Relaxed structures: amorphous B70Y16Si14 oxide

A learned potential made each cell by melting and quenching, and DFT then relaxed it at 0 K.

A cell of the glass, with its volume free (B28O63Si6Y6), relaxed in r2SCAN+rVV10:
103
Lattice="10.6239 0 0 0 10.6239 0 0 0 10.6239" pbc="T T T"
Si 7.171 2.164 0.128
O 3.892 3.429 0.133
B 2.644 4.075 0.154
O 5.923 6.174 0.207
B 0.249 3.626 0.463
O 4.31 0.963 0.575
O 8.186 6.944 0.596
O 1.567 3.595 0.842
B 6.831 6.807 0.898
O 10.555 0.653 1.026
O 8.332 1.474 1.001
B 4.554 2.321 0.988
O 5.945 2.671 1.021
O 9.933 4.376 1.104
O 2.26 7.556 1.058
B 3.047 8.822 1.099
B 9.196 0.433 1.313
O 4.417 8.5 1.287
O 8.844 9.895 1.862
O 0.879 5.877 1.971
B 1.359 7.126 1.976
B 10.252 5.295 2.089
O 6.6 7.496 2.15
O 2.57 9.666 2.249
O 3.987 2.439 2.378
Si 5.208 8.26 2.64
Y 8.877 7.953 2.658
O 0.885 8.049 2.92
B 4.295 3.655 2.97
O 3.354 4.675 2.964
O 9.339 5.753 2.984
B 1.77 9.121 3.239
O 5.524 9.787 3.288
O 10.433 3.271 3.5
B 0.729 2.443 3.649
O 5.478 3.871 3.579
Y 3.519 0.603 3.833
O 1.612 1.578 3.854
O 4.449 7.601 3.862
B 2.887 4.992 4.201
O 7.575 9.089 4.247
B 6.085 2.955 4.435
B 6.419 9.85 4.354
O 1.955 9.498 4.497
O 2.593 6.289 4.572
B 8.809 9.587 4.735
O 8.874 0.344 4.842
O 5.219 1.906 4.819
O 9.746 8.636 4.763
O 7.296 3.127 4.906
Y 8.993 4.444 4.86
B 3.893 6.945 5.002
O 2.857 3.973 5.131
O 4.857 5.957 5.483
O 6.215 10.492 5.481
O 0.218 5.347 5.671
B 9.65 0.876 5.823
Y 1.003 7.735 5.751
O 7.881 6.005 5.855
B 5.424 0.982 5.959
O 9.642 2.25 6.145
O 3.422 7.768 6.141
O 3.992 0.539 6.166
B 2.849 4.114 6.497
O 10.386 10.604 6.493
B 5.043 5.22 6.573
B 0.868 5.231 6.848
B 7.19 6.335 6.907
O 5.974 1.507 7.146
O 4.094 4.335 7.132
O 1.708 4.139 7.208
O 2.003 0.8 7.345
B 8.947 2.487 7.334
B 4.166 7.797 7.332
O 5.27 8.59 7.316
B 3.344 0.544 7.375
O 6.126 5.433 7.416
O 0.956 6.354 7.595
O 7.354 7.5 7.633
B 6.579 8.621 7.688
O 1.254 8.902 7.739
Si 0.777 10.432 7.718
O 8.879 3.772 7.789
O 8.423 1.412 7.942
O 7.164 9.786 8.058
Si 6.953 0.756 8.181
O 3.808 7.06 8.418
O 3.963 0.323 8.578
O 10.608 0.25 9.056
B 8.447 4.225 9.055
O 8.754 5.52 9.314
Y 4.726 5.216 9.41
Y 1.686 7.311 9.393
O 6.585 1.08 9.704
O 7.664 3.475 9.882
O 2.61 5.225 10.04
Si 3.335 0.354 10.093
O 2.043 1.316 10.121
O 10.478 2.764 10.081
Si 0.45 1.242 10.24
B 9.117 6.493 10.223
O 10.311 7.07 10.279
O 2.835 9.449 10.429

A cell of the glass, with its volume free (B27O61Si5Y7), relaxed in r2SCAN+rVV10:
100
Lattice="10.4659 0 0 0 10.4659 0 0 0 10.4659" pbc="T T T"
O 7.965 2.892 0.148
O 1.569 4.444 0.215
B 10.343 0.163 0.585
B 4.83 0.29 0.551
O 4.401 1.598 0.639
Y 5.251 5.322 0.569
O 0.861 9.778 0.724
Y 9.845 3.388 0.836
O 3.642 3.719 1.203
O 7.058 6.23 1.261
B 2.426 4.577 1.359
O 3.092 5.903 1.427
O 10.134 1.228 1.552
B 4.032 2.474 1.594
O 4.335 7.854 1.598
O 5.225 10.119 1.704
B 3.207 7.129 2.016
O 8.657 7.762 2.197
B 7.581 6.905 2.286
B 4.939 8.92 2.267
O 1.538 4.133 2.425
O 6.459 2.568 2.714
B 10.015 0.595 2.788
O 9.327 9.9 2.795
O 8.71 3.535 2.866
O 4.139 2.222 2.962
O 2.374 7.598 2.958
B 9.206 8.579 3.156
B 7.721 2.704 3.281
B 5.379 2.259 3.511
O 7.016 6.847 3.561
O 5.18 8.761 3.59
O 0.148 1.214 3.836
B 1.749 4.208 3.762
O 1.689 9.653 3.836
O 5.242 4.907 3.946
B 2.405 8.506 3.993
O 2.88 4.962 4.202
O 6.692 10.46 4.347
O 9.593 8.19 4.399
O 7.939 2.063 4.503
B 4.108 4.533 4.632
B 5.739 9.532 4.592
O 0.945 3.704 4.69
Si 6.314 5.963 4.671
Si 1.144 0.376 4.792
O 5.557 2.03 4.874
B 6.92 1.183 5.109
Y 9.234 4.069 5.141
O 0.043 6.095 5.191
O 3.027 8.256 5.152
O 2.341 1.311 5.328
B 10.187 7.383 5.344
O 7.416 5.252 5.586
O 5.354 6.721 5.747
O 4.11 3.809 5.803
O 5.261 9.242 5.848
O 0.251 10.331 6.034
B 5.049 2.73 6.209
Si 4.184 7.834 6.219
O 7.048 0.999 6.513
Y 1.755 4.881 6.479
O 0.009 8.009 6.581
Si 2.8 1.354 6.897
O 6.205 3.22 6.865
O 3.158 6.546 6.874
B 0.114 9.318 6.92
O 4.378 1.728 6.97
O 10.252 4.286 7.098
O 8.529 2.801 7.158
B 7.188 2.202 7.36
O 1.856 2.558 7.597
O 2.626 10.414 7.567
B 9.618 3.336 7.806
Y 6.334 5.369 7.767
O 4.265 8.282 7.812
Y 5.844 9.989 7.941
O 6.834 7.618 8.04
O 0.043 9.699 8.273
O 8.135 9.478 8.442
Si 3.301 6.901 8.538
B 7.981 8.064 8.521
O 8.269 5.207 8.65
O 1.866 5.586 8.619
O 6.922 1.814 8.728
B 1.148 2.283 8.811
O 10.283 2.795 8.919
B 9.349 9.937 8.963
O 4.562 6.007 9.099
O 9.023 7.421 9.137
B 9.137 6.051 9.183
O 6.072 3.902 9.599
O 2.495 7.754 9.614
Y 2.326 9.857 9.605
B 6.989 2.874 9.697
B 1.114 5.295 9.698
O 1.607 1.574 9.807
O 4.711 10.14 9.834
O 10.228 5.529 9.909
O 9.323 0.137 10.12

A cell of the glass, with its volume free (B28O63Si6Y6), relaxed in r2SCAN+rVV10:
103
Lattice="10.8429 0 0 0 10.8429 0 0 0 10.8429" pbc="T T T"
O 8.495 2.659 0.117
O 0.935 8.756 0.107
O 4.009 8.896 0.295
O 10.358 6.979 0.422
B 0.991 10.122 0.408
O 2.334 10.548 0.438
O 10.836 0.131 0.51
B 9.414 5.983 0.475
O 2.421 2.739 0.888
O 4.496 1.404 1.024
O 6.528 3.375 1.249
B 3.718 2.492 1.339
O 8.36 6.165 1.347
Y 2.774 6.865 1.299
B 7.86 2.731 1.453
B 1.564 3.71 1.452
O 0.286 3.07 1.605
O 1.778 4.979 1.652
O 7.602 1.353 1.937
O 4.301 3.531 2.045
Y 3.999 10.292 2.131
B 5.609 3.166 2.245
O 4.624 6.554 2.232
O 8.641 3.477 2.396
O 2.367 8.58 2.646
B 8.307 6.132 2.702
B 6.626 1.263 2.852
Si 10.098 3.059 2.889
O 2.499 0.686 3.034
O 6.005 8.578 3.096
O 6.096 0.009 3.204
O 5.921 2.352 3.317
O 7.102 6.175 3.326
Si 5.685 6.952 3.339
O 9.456 6.136 3.469
O 10.094 1.59 3.552
B 6.582 9.645 3.706
B 2.423 8.817 3.948
O 10.613 4.115 3.994
B 10.065 5.327 4.361
O 3.664 9.358 4.391
Si 2.266 1.247 4.473
O 2.602 2.826 4.576
B 10.395 0.96 4.721
O 7.446 9.613 4.744
O 5.136 6.772 4.848
O 1.435 8.687 4.912
O 0.836 0.945 5.192
O 2.536 6.681 5.305
O 9.453 0.331 5.465
O 3.928 4.522 5.46
O 3.322 0.536 5.558
B 3.052 3.532 5.634
B 3.751 10.026 5.609
O 10.234 5.632 5.69
Si 4.004 6.116 5.79
B 1.695 7.65 5.781
Si 7.959 10.711 5.841
O 6.925 1.125 5.868
B 10.376 4.553 6.533
O 9.332 3.636 6.577
O 4.11 9.561 6.787
O 2.629 3.138 6.939
B 6.534 1.794 7.01
O 1.217 7.585 7.048
O 0.645 4.418 7.296
O 4.255 6.393 7.319
O 7.986 10.07 7.304
O 5.357 1.684 7.633
O 7.481 2.585 7.701
B 8.73 3.151 7.704
Y 3.237 0.697 7.827
B 1.711 3.764 7.779
O 0.367 9.684 7.757
B 0.53 8.343 7.953
B 0.074 0.045 8.339
O 1.018 1.006 8.527
Y 4.436 8.021 8.656
O 9.662 0.386 8.851
O 9.363 3.318 8.91
O 6.446 8.481 8.86
Si 8.205 10.382 8.896
O 0.074 7.648 9.036
O 1.952 3.676 9.137
O 3.104 9.789 9.143
B 7.591 8.031 9.358
O 3.64 1.976 9.494
B 3.236 3.239 9.537
O 7.104 0.437 9.6
O 7.882 6.681 9.57
O 8.587 8.96 9.627
B 6.943 5.697 9.704
O 4.281 4.12 9.829
O 7.316 4.379 9.759
O 5.621 6.066 9.774
Y 6.002 2.21 9.916
B 4.361 5.498 9.885
O 3.343 6.351 10.047
B 8.658 3.875 10.12
Y 10.756 1.984 10.341
B 0.071 7.831 10.381
B 3.148 9.722 10.486
O 9.587 4.819 10.649

A cell of the glass, with its volume free (B28O61Si5Y6), relaxed in r2SCAN+rVV10:
100
Lattice="10.6583 0 0 0 10.6583 0 0 0 10.6583" pbc="T T T"
O 6.583 1.997 0.218
B 1.916 4.11 0.324
O 10.584 5.744 0.364
O 10.265 9.812 0.398
Si 7.898 2.852 0.588
B 1.155 6.318 0.601
B 0.827 9.827 0.717
O 4.929 10.065 0.797
O 2.234 5.321 0.859
O 2.056 9.855 0.936
O 1.635 3.041 1.148
O 7.696 4.418 1.076
Y 3.508 8.06 1.171
O 3.721 1.651 1.797
O 1.221 7.28 1.803
O 8.81 2.286 1.855
Si 4.641 0.358 2.034
O 5.334 7.323 2.077
B 7.925 4.954 2.336
Si 2.478 2.481 2.399
B 5.904 6.281 2.647
O 7.291 6.077 2.717
O 5.967 0.882 2.771
O 8.069 10.368 2.773
B 9.243 3.03 2.922
O 3.858 9.82 2.897
B 1.555 6.66 2.967
O 2.937 6.493 3.103
O 1.494 1.419 3.173
O 8.789 4.291 3.192
B 7.179 0.616 3.256
O 5.192 5.229 3.292
O 2.987 3.708 3.352
B 0.201 1.296 3.549
O 10.284 0.061 3.679
Si 3.643 5.145 3.726
B 9.042 10.137 3.727
O 10.162 2.498 3.819
O 0.718 6.209 3.913
B 3.307 10.247 4.091
O 3.809 0.85 4.437
O 7.631 1.319 4.362
O 8.645 9.281 4.727
O 2.463 9.533 4.796
B 7.154 2.3 5.173
B 0.497 6.632 5.246
O 3.446 5.348 5.33
O 10.54 8.013 5.259
B 9.176 8.193 5.322
O 5.77 2.472 5.434
Si 4.601 1.354 5.732
O 7.976 3.147 5.794
O 10.211 5.692 5.866
B 2.972 6.415 6.049
O 8.42 7.293 6.021
O 1.684 6.855 6.083
O 5.444 0.078 6.299
O 0.3 1.09 6.296
Y 10.183 3.39 6.338
B 8.993 6.09 6.42
Y 1.165 9.494 6.425
O 3.477 1.952 6.692
O 3.824 7.2 6.781
B 4.917 9.75 7.047
B 10.043 0.751 7.254
B 3.294 3.202 7.266
O 1.924 3.576 7.298
Y 6.418 3.991 7.315
O 8.415 5.252 7.289
B 5.077 7.343 7.267
O 5.631 8.597 7.277
O 3.586 9.859 7.467
O 9.889 10.112 7.62
O 4.288 3.945 7.687
O 9.381 1.841 7.827
O 5.772 6.274 7.765
O 0.022 4.354 8.311
O 6.99 2.183 8.435
B 1.304 3.989 8.483
O 1.85 8.858 8.55
B 3.193 9.232 8.638
O 10.463 7.64 8.823
B 8.394 1.901 8.873
B 5.994 5.926 9.129
B 1.066 7.827 9.217
O 5.52 0.408 9.324
O 6.695 4.831 9.337
O 8.057 0.643 9.53
Y 8.896 9.256 9.458
B 6.61 1.262 9.58
O 1.975 3.869 9.642
Y 9.113 5.382 9.591
O 4.046 9.042 9.647
O 8.803 2.953 9.881
O 7.946 7.286 10.003
O 5.579 6.864 10.063
O 6.526 9.076 10.079
B 5.309 9.909 10.087
O 1.769 7.22 10.202
B 6.668 7.724 10.15

A cell of the glass, with its volume free (B27O61Si5Y7), relaxed in r2SCAN+rVV10:
100
Lattice="10.5351 0 0 0 10.5351 0 0 0 10.5351" pbc="T T T"
B 1.162 6.229 0.083
B 4.612 8.614 0.051
O 5.054 4.768 0.233
B 1.183 2.989 0.291
B 5.199 3.424 0.265
B 6.814 9.736 0.312
O 2.377 2.264 0.366
O 10.43 6.35 0.542
B 9.634 7.497 0.452
O 8.256 2.054 0.703
O 3.709 9.461 0.653
B 6.959 1.75 0.833
O 6.379 0.513 0.945
O 2.11 5.668 0.931
O 6.116 2.88 1.125
O 8.08 5.375 1.133
Si 2.149 9.214 1.1
O 0.245 2.899 1.26
O 7.18 8.878 1.523
O 9.473 8.189 1.607
B 2.582 6.515 1.898
B 8.529 9.133 1.9
O 2.208 7.804 1.958
O 1.611 10.287 2.203
B 7.737 4.974 2.342
Y 9.422 1.874 2.646
O 8.74 10.266 2.57
O 3.934 3.542 2.827
O 3.417 5.899 2.855
O 8.255 3.809 2.961
B 3.02 4.554 3.117
O 6.622 5.478 3.086
B 3.76 2.157 3.165
Y 6.313 10.173 3.218
O 4.894 1.456 3.258
O 2.53 1.756 3.531
O 4.468 8.845 3.485
O 1.8 4.265 3.557
Si 1.811 0.329 3.68
Y 6.194 3.359 3.676
O 7.511 1.452 3.912
Y 5.28 6.724 4.218
O 0.353 0.677 4.357
B 3.65 9.018 4.549
O 6.908 8.351 4.598
B 1.088 4.651 4.698
O 2.598 9.867 4.667
O 1.062 6.01 4.953
O 4.54 4.778 5.183
B 7.608 1.311 5.268
O 0.547 3.714 5.485
O 3.973 8.198 5.637
B 0.018 0.365 5.708
O 5.637 2.843 5.848
O 9.481 10.02 5.811
O 6.583 0.657 5.911
O 8.591 2.017 5.902
B 7.118 8.028 5.88
B 4.54 3.68 5.96
Si 0.543 6.484 6.431
O 6.42 6.869 6.357
O 9.496 6.178 6.524
O 0.746 0.811 6.751
B 5.948 1.645 6.814
O 3.49 3.188 6.779
O 8 4.373 6.793
O 0.916 7.967 6.81
O 7.823 8.658 6.857
B 8.901 9.477 6.921
B 3.926 8.547 7.009
Si 8.202 2.838 7.294
O 4.729 1.196 7.379
O 1.456 5.417 7.418
B 8.797 5.354 7.4
B 3.731 2.034 7.54
Y 0.909 3.033 7.479
B 5.727 6.849 7.572
O 3.227 9.502 7.554
O 6.84 2.153 7.819
O 4.715 7.725 7.786
Y 1.241 9.53 8.204
O 9.403 9.708 8.186
O 9.426 2.72 8.322
B 2.155 5.816 8.536
O 2.759 1.854 8.566
O 5.921 5.958 8.583
O 8.969 5.388 8.71
O 3.411 5.372 8.781
O 1.512 6.69 9.38
B 8.789 9.192 9.371
O 0.945 3.766 9.713
Si 4.682 5.904 9.678
B 3.223 2.235 9.843
O 9.248 7.968 9.763
O 4.518 2.605 9.93
O 7.937 9.992 9.992
O 5.789 9.074 10.139
Y 9.228 4.078 10.351
O 1.221 9.315 10.355
O 4.315 7.249 10.501

A cell of the glass, with its volume free (B28O63Si6Y6), relaxed in r2SCAN+rVV10:
103
Lattice="10.8765 0 0 0 10.8765 0 0 0 10.8765" pbc="T T T"
O 5.071 1.786 0.248
O 1.78 3.288 0.325
B 0.78 6.922 0.423
O 1.138 10.031 0.355
O 8.17 8.433 0.545
O 10.066 2.289 0.654
B 9.521 3.524 0.715
B 4.913 4.788 0.942
Si 3.569 7.136 0.956
O 1.985 7.477 1.036
O 7.979 10.735 1.077
O 3.879 5.612 1.358
B 8.398 9.446 1.45
O 7.344 2.127 1.466
B 1.81 9.699 1.48
Si 5.732 2.361 1.589
O 10.687 6.667 1.634
O 3.124 9.999 1.58
O 10.002 4.311 1.794
B 7.891 0.94 1.887
O 5.27 3.849 1.909
B 9.907 5.673 2.066
O 4.303 8.052 2.111
Y 0.922 2.765 2.158
B 3.812 9.251 2.533
O 8.984 9.178 2.61
O 1.056 9.408 2.652
O 5.337 1.507 2.953
O 9.05 6.047 3.103
O 0.977 0.883 3.2
O 8.302 0.877 3.203
O 1.617 4.346 3.53
B 0.808 10.493 3.487
Y 10.231 7.983 3.781
O 3.8 9.712 3.807
B 1.449 5.526 3.929
O 7.21 4.941 4.133
B 5.732 1.844 4.205
B 8.518 5.285 4.152
O 1.182 6.698 4.299
B 7.875 0.811 4.459
O 0.262 9.95 4.689
O 5.492 3.03 4.833
O 6.571 0.946 4.919
O 9.891 2.721 4.905
B 3.885 8.97 4.983
O 9.361 4.981 5.173
O 4.779 8.013 5.169
B 9.97 1.487 5.423
Si 6.537 4.157 5.424
O 8.8 0.688 5.479
O 8.52 7.714 5.467
B 9.279 3.697 5.826
O 2.966 9.363 5.946
B 0.358 10.509 5.964
O 0.168 0.979 6.079
O 7.806 3.297 6.078
O 5.848 5.199 6.409
Y 6.335 7.597 6.447
B 9.14 7.157 6.538
O 10.488 7.256 6.659
O 0.63 9.707 6.994
O 9.958 3.594 7.107
B 0.752 6.627 7.105
O 0.798 5.285 7.243
Si 2.077 8.979 7.231
Y 7.3 1.314 7.42
O 1.857 7.378 7.369
O 6.323 9.728 7.379
O 8.317 6.585 7.505
B 0.096 4.231 7.735
O 9.024 0.147 8.163
O 5.371 7.02 8.368
O 5.518 2.528 8.454
Y 4.968 4.756 8.588
O 2.662 9.626 8.575
O 7.627 4.711 8.705
B 8.039 6.023 8.738
B 6.06 9.897 8.69
O 1.448 0.834 8.807
B 2.562 0.125 8.892
O 0.426 3.735 8.992
O 8.431 8.855 9.047
B 9.182 9.984 8.99
O 8.324 2.47 9.082
O 2.952 4.549 9.109
O 6.319 0.31 9.227
O 3.745 0.689 9.246
Y 10.467 1.571 9.377
B 4.998 7.799 9.423
B 8.184 3.723 9.523
Si 5.108 1.407 9.558
O 5.551 9.04 9.616
O 8.066 6.698 9.899
O 10.199 10.161 9.923
Si 1.667 4.381 10.021
B 8.262 8.031 10.149
O 4.089 7.367 10.329
O 0.961 5.746 10.539
O 0.078 7.967 10.51
O 5.519 4.81 10.637
B 0.203 9.297 10.57
O 8.711 4.164 10.72
